Relaxed crystal structures

MgO (P63/mmc), relaxed in r2SCAN:
{"group": "P6_3/mmc", "cell": {"a": 2.955, "c": 14.817}, "sites": [["Mg", "2a", 0, 0, 0], ["Mg", "4f", "2/3", "1/3", 0.164], ["O", "4f", "1/3", "2/3", 0.0821], ["O", "2b", 0, 0, 0.25]]}

MgO (P63/mmc), relaxed in r2SCAN:
{"group": "P6_3/mmc", "cell": {"a": 2.947, "c": 9.957}, "sites": [["Mg", "4f", "1/3", "2/3", 0.122], ["O", "2a", 0, 0, 0], ["O", "2d", "2/3", "1/3", 0.25]]}

MgO (P-6m2), relaxed in r2SCAN:
{"group": "P-6m2", "cell": {"a": 2.953, "c": 12.424}, "sites": [["O", "1a", 0, 0, 0], ["Mg", "2h", "1/3", "2/3", 0.1026], ["O", "2i", "2/3", "1/3", 0.2002], ["Mg", "2g", 0, 0, 0.2982], ["O", "2h", "1/3", "2/3", 0.3958], ["Mg", "1f", "2/3", "1/3", 0.5]]}

LiMg2AlO4 (Pmc21), relaxed in r2SCAN:
{"group": "Pmc2_1", "cell": {"a": 2.863, "b": 4.986, "c": 9.723}, "sites": [["Al", "2b", 0.5, 0.1676, 0.125], ["Li", "2b", 0.5, 0.1634, 0.3794], ["Mg", "2a", 0, 0.6678, 0.1071], ["Mg", "2a", 0, 0.6762, 0.3682], ["O", "2a", 0, 0.02, 0.0111], ["O", "2b", 0.5, 0.4791, -0.0039], ["O", "2a", 0, 0.3301, 0.2293], ["O", "2b", 0.5, 0.8464, 0.2359]]}
